Relaxed crystal structures

Ce2Co2Ge2C (C2/m), relaxed in r2SCAN:
{"group": "C2/m", "cell": {"a": 11.018, "b": 4.03, "c": 7.062, "beta": 129.44}, "sites": [["Ce", "4i", 0.4441, 0, 0.7069], ["Co", "4i", 0.187, 0, 0.0744], ["Ge", "4i", 0.1733, 0, 0.7212], ["C", "2a", 0, 0, 0]]}

Sr2Co2Ge2N (C2/m), relaxed in r2SCAN:
{"group": "C2/m", "cell": {"a": 11.904, "b": 4.019, "c": 7.208, "beta": 130.35}, "sites": [["Sr", "4i", 0.4448, 0, 0.1874], ["Co", "4i", 0.1791, 0, 0.2891], ["Ge", "4i", 0.1865, 0, 0.6249], ["N", "2a", 0, 0, 0]]}

La2Co2Ge2N (C2/m), relaxed in r2SCAN:
{"group": "C2/m", "cell": {"a": 11.266, "b": 4.009, "c": 7.102, "beta": 127.53}, "sites": [["La", "4i", 0.4478, 0, 0.7152], ["Co", "4i", 0.1872, 0, 0.0782], ["Ge", "4i", 0.1777, 0, 0.7328], ["N", "2a", 0, 0, 0]]}

Sr2CoNiGe2N (Cm), relaxed in r2SCAN:
{"group": "Cm", "cell": {"a": 11.728, "b": 4.032, "c": 7.175, "beta": 129.27}, "sites": [["Sr", "2a", 0.4448, 0, 0.1874], ["Sr", "2a", 0.5569, 0, 0.8223], ["Co", "2a", 0.1833, 0, 0.2935], ["Ni", "2a", 0.8199, 0, 0.7225], ["Ge", "2a", 0.1854, 0, 0.6243], ["Ge", "2a", 0.8178, 0, 0.3891], ["N", "2a", 0.007, 0, 0.0122]]}
